Relaxed structures: R-3m Ba3Nb2O8(0001) on P-3m1 La2O2Se(0001)

3 cells of Ba3Nb2O8(0001) on 7 of La2O2Se(0001), with [1-100] along [5-4-10]; the film is strained by +3.6% and +3.6% in the plane and −2.3% along its normal. The learned potential PET-MAD placed the film on the substrate, for up to three pairs of terminations. DFT then relaxed up to 6 Å on each side of the interface, with the rest of the substrate held and the rest of the film rigid, and the same atoms of each slab alone.

The interface (27 Ba, 42 La, 18 Nb, 114 O and 21 Se atoms), relaxed in r2SCAN+rVV10:
222
Lattice="-2.037 10.5846 0 -8.148 -7.0564 0 0 0 56" pbc="T T F"
O -8.15 -4.706 7.474
O -6.113 -1.178 7.474
O -2.039 -1.178 7.474
O -8.15 2.351 7.474
O -4.076 2.351 7.474
O -6.113 5.879 7.474
O -2.039 5.879 7.474
La -8.151 -2.352 8.019
La -4.077 -2.352 8.019
La -6.114 1.176 8.019
La -2.04 1.176 8.019
La -8.151 4.704 8.019
La -4.077 4.704 8.019
La -2.04 8.232 8.019
Se -6.112 -3.525 10.099
Se -8.149 0.003 10.099
Se -4.075 0.003 10.099
Se -0.001 0.003 10.099
Se -6.112 3.531 10.099
Se -2.038 3.531 10.099
Se -4.075 7.059 10.099
La -8.148 -4.704 12.172
La -6.111 -1.176 12.172
La -2.037 -1.176 12.172
La -8.148 2.352 12.172
La -4.074 2.352 12.172
La -6.111 5.88 12.172
La -2.037 5.88 12.172
O -8.148 -2.352 12.803
O -4.074 -2.352 12.803
O -6.111 1.176 12.803
O -2.037 1.176 12.803
O -8.148 4.704 12.803
O -4.074 4.704 12.803
O -2.037 8.232 12.803
O -8.148 -4.704 14.573
O -6.111 -1.176 14.573
O -2.037 -1.176 14.573
O -8.148 2.352 14.573
O -4.074 2.352 14.573
O -6.111 5.88 14.573
O -2.037 5.88 14.573
La -8.148 -2.352 15.203
La -4.074 -2.352 15.203
La -6.111 1.176 15.203
La -2.037 1.176 15.203
La -8.148 4.704 15.203
La -4.074 4.704 15.203
La -2.037 8.232 15.203
Se -6.111 -3.528 17.264
Se -8.148 0 17.264
Se -4.074 0 17.264
Se 0 0 17.264
Se -6.111 3.528 17.264
Se -2.037 3.528 17.264
Se -4.074 7.056 17.264
La -8.148 -4.704 19.325
La -6.111 -1.176 19.325
La -2.037 -1.176 19.325
La -8.148 2.352 19.325
La -4.074 2.352 19.325
La -6.111 5.88 19.325
La -2.037 5.88 19.325
O -8.148 -2.352 19.955
O -4.074 -2.352 19.955
O -6.111 1.176 19.955
O -2.037 1.176 19.955
O -8.148 4.704 19.955
O -4.074 4.704 19.955
O -2.037 8.232 19.955
O -8.148 -4.704 21.725
O -6.111 -1.176 21.725
O -2.037 -1.176 21.725
O -8.148 2.352 21.725
O -4.074 2.352 21.725
O -6.111 5.88 21.725
O -2.037 5.88 21.725
La -2.051 1.183 22.336
La -8.126 4.718 22.341
La -4.085 4.699 22.349
La -8.136 -2.337 22.373
La -4.075 -2.341 22.359
La -6.136 1.171 22.382
La -2.022 8.202 22.354
Se -10.111 3.505 24.321
Se -6.068 -3.49 24.416
Se -4.155 0.042 24.437
Se -6.128 3.498 24.448
Se -2.051 3.573 24.391
Se -4.079 7.019 24.392
Se -8.17 -0.028 24.543
La -2.032 -1.074 26.142
La -8.111 -4.714 26.193
La -6.123 5.892 26.421
La -8.254 2.28 26.524
La -4 2.392 26.464
La -2.067 5.823 26.666
O -1.94 1.217 26.943
O -2.239 8.273 27.031
O -8.062 4.622 27.103
O -4.194 4.694 27.068
O -8.483 -2.685 27.29
O -3.766 -2.34 27.266
O -6.035 1.436 27.405
La -5.722 -1.007 27.85
Ba -4.049 8.167 29.24
Ba -6.275 3.232 29.359
Ba -8.416 -4.001 29.482
O -4.136 -0.224 29.535
O -2.088 6.265 29.492
O -5.756 -2.87 29.551
O -8.894 1.919 29.576
O -7.172 -0.497 29.738
O -3.458 2.818 29.879
O -5.411 5.79 30.055
Nb -8.818 0.198 30.218
O -1.332 0.741 30.277
Nb -3.135 1.081 30.455
O -8.272 4.997 30.521
Nb -5.048 -4.195 30.633
O -8.708 -3.035 31.707
O -6.545 2.457 31.689
O -4.188 8.494 31.68
Ba -3.315 5.041 31.773
Ba -9.7 3.261 31.9
Ba -5.696 -0.904 32.032
O -9.101 0.287 32.057
O -3.603 0.989 32.231
O -4.964 -3.574 32.355
Nb -8.453 -3.292 33.513
Nb -6.405 2.566 33.502
Nb -4.387 8.455 33.498
O -8.188 -5.058 34.066
O -7.067 -2.195 34.071
O -3.993 -1.484 34.074
O -6.151 0.823 34.066
O -8.066 3.22 34.074
O -5.03 3.685 34.071
O -1.956 4.396 34.074
O -4.114 6.703 34.066
O -2.993 9.566 34.071
Ba -9.128 0.227 34.795
Ba -3.017 1.403 34.795
Ba -7.091 6.107 34.795
Ba -5.734 -0.947 36.082
Ba -9.808 3.757 36.082
Ba -3.697 4.933 36.082
O -6.806 -3.965 36.805
O -3.734 -3.225 36.81
O -8.71 -1.55 36.803
O -2.599 -0.374 36.803
O -7.808 1.479 36.81
O -4.769 1.916 36.805
O -1.697 2.655 36.81
O -6.673 4.331 36.803
O -2.732 7.796 36.805
Nb -8.452 -3.303 37.383
Nb -6.415 2.577 37.383
Nb -4.378 8.458 37.383
O -5.741 -0.945 38.618
O -9.815 3.759 38.618
O -3.704 4.935 38.618
Ba -9.128 0.222 38.915
Ba -3.017 1.398 38.915
Ba -7.091 6.103 38.915
O -8.453 -3.299 39.211
O -6.416 2.582 39.211
O -4.379 8.462 39.211
Nb -5.736 -0.951 40.446
Nb -9.81 3.754 40.446
Nb -3.699 4.93 40.446
O -5.472 -2.705 41.019
O -7.388 -0.308 41.026
O -4.351 0.157 41.023
O -1.276 0.868 41.026
O -9.546 1.999 41.019
O -3.435 3.175 41.019
O -8.425 4.861 41.023
O -5.351 5.572 41.026
O -2.314 6.037 41.023
Ba -8.449 -3.301 41.748
Ba -6.412 2.579 41.748
Ba -4.375 8.46 41.748
Ba -9.129 0.229 43.035
Ba -3.018 1.405 43.035
Ba -7.092 6.109 43.035
O -8.031 -5.078 43.755
O -7.129 -2.049 43.762
O -4.09 -1.613 43.758
O -1.018 -0.873 43.762
O -5.994 0.802 43.755
O -8.164 3.092 43.758
O -5.092 3.832 43.762
O -2.053 4.268 43.758
O -3.957 6.683 43.755
Nb -5.736 -0.951 44.316
Nb -9.81 3.753 44.316
Nb -3.699 4.929 44.316
O -9.139 0.224 45.542
O -3.027 1.4 45.542
O -7.102 6.104 45.542
Ba -8.448 -3.305 45.981
Ba -6.411 2.576 45.981
Ba -4.374 8.456 45.981
O -5.737 -0.949 46.149
O -9.811 3.755 46.149
O -3.7 4.931 46.149
Nb -9.131 0.226 47.377
Nb -3.02 1.402 47.377
Nb -7.094 6.106 47.377
O -6.486 -3.447 47.964
O -3.194 -0.352 47.96
O -7.521 0.949 47.959
O -1.411 2.125 47.959
O -4.449 2.433 47.964
O -7.268 4.352 47.96
O -1.157 5.528 47.96
O -5.484 6.83 47.959
O -2.412 8.314 47.964
Ba -5.736 -0.956 48.542
Ba -9.81 3.748 48.542
Ba -3.699 4.924 48.542

The strained slab of R-3m Ba3Nb2O8(0001) alone (27 Ba, 18 Nb and 72 O atoms), relaxed in r2SCAN+rVV10:
117
Lattice="-2.037 10.5846 0 -8.148 -7.0564 0 0 0 33.6" pbc="T T F"
Ba -8.34 -3.305 7.189
Ba -6.303 2.576 7.189
Ba -4.266 8.456 7.189
O -4.796 -2.799 7.521
O -8.87 1.906 7.521
O -2.759 3.082 7.521
O -6.584 -5.213 7.795
O -4.547 0.667 7.795
O -2.51 6.547 7.795
O -7.623 -0.848 7.927
O -1.512 0.329 7.926
O -5.586 5.033 7.926
Nb -9.06 0.259 8.342
Nb -2.95 1.435 8.342
Nb -7.024 6.139 8.342
O -8.611 -3.208 9.563
O -2.5 -2.031 9.563
O -6.574 2.673 9.563
Ba -5.576 -1.125 9.748
Ba -9.65 3.58 9.748
Ba -3.539 4.756 9.748
O -5.137 -4.057 10.138
O -9.211 0.647 10.138
O -3.1 1.823 10.138
Nb -8.452 -3.29 11.387
Nb -6.415 2.59 11.387
Nb -4.378 8.471 11.387
O -8.185 -5.039 11.94
O -7.063 -2.177 11.945
O -3.989 -1.466 11.948
O -6.148 0.841 11.94
O -8.063 3.238 11.948
O -5.026 3.704 11.945
O -1.952 4.414 11.948
O -4.111 6.721 11.94
O -2.989 9.584 11.945
Ba -9.124 0.245 12.669
Ba -3.013 1.421 12.669
Ba -7.087 6.126 12.669
Ba -5.73 -0.929 13.957
Ba -9.804 3.775 13.957
Ba -3.693 4.952 13.957
O -6.803 -3.946 14.679
O -3.73 -3.207 14.684
O -8.707 -1.531 14.677
O -2.595 -0.355 14.677
O -7.804 1.498 14.684
O -4.765 1.934 14.679
O -1.693 2.674 14.684
O -6.67 4.349 14.677
O -2.728 7.814 14.679
Nb -8.448 -3.285 15.257
Nb -6.411 2.596 15.257
Nb -4.374 8.476 15.257
O -5.737 -0.927 16.492
O -9.811 3.777 16.492
O -3.7 4.953 16.492
Ba -9.124 0.241 16.789
Ba -3.013 1.417 16.789
Ba -7.087 6.121 16.789
O -8.449 -3.28 17.085
O -6.412 2.6 17.085
O -4.375 8.48 17.085
Nb -5.733 -0.932 18.32
Nb -9.807 3.772 18.32
Nb -3.696 4.948 18.32
O -5.469 -2.687 18.893
O -7.384 -0.29 18.9
O -4.347 0.175 18.897
O -1.273 0.886 18.9
O -9.543 2.017 18.893
O -3.432 3.193 18.893
O -8.421 4.88 18.897
O -5.347 5.591 18.9
O -2.31 6.056 18.897
Ba -8.445 -3.283 19.622
Ba -6.408 2.598 19.622
Ba -4.371 8.478 19.622
Ba -9.125 0.247 20.909
Ba -3.014 1.423 20.909
Ba -7.088 6.128 20.909
O -8.027 -5.06 21.63
O -7.125 -2.03 21.637
O -4.086 -1.594 21.632
O -1.014 -0.854 21.637
O -5.99 0.821 21.63
O -8.161 3.11 21.632
O -5.088 3.85 21.637
O -2.049 4.286 21.632
O -3.954 6.701 21.63
Nb -5.732 -0.933 22.19
Nb -9.806 3.772 22.19
Nb -3.695 4.948 22.19
O -9.135 0.242 23.416
O -3.024 1.418 23.416
O -7.098 6.123 23.416
Ba -8.444 -3.286 23.855
Ba -6.407 2.594 23.855
Ba -4.37 8.475 23.855
O -5.733 -0.93 24.023
O -9.807 3.774 24.023
O -3.696 4.95 24.023
Nb -9.127 0.244 25.251
Nb -3.016 1.42 25.251
Nb -7.09 6.125 25.251
O -6.482 -3.429 25.838
O -3.19 -0.334 25.834
O -7.518 0.968 25.832
O -1.407 2.144 25.832
O -4.445 2.452 25.838
O -7.264 4.371 25.834
O -1.153 5.546 25.834
O -5.481 6.848 25.832
O -2.408 8.332 25.838
Ba -5.733 -0.938 26.416
Ba -9.807 3.766 26.416
Ba -3.696 4.942 26.416
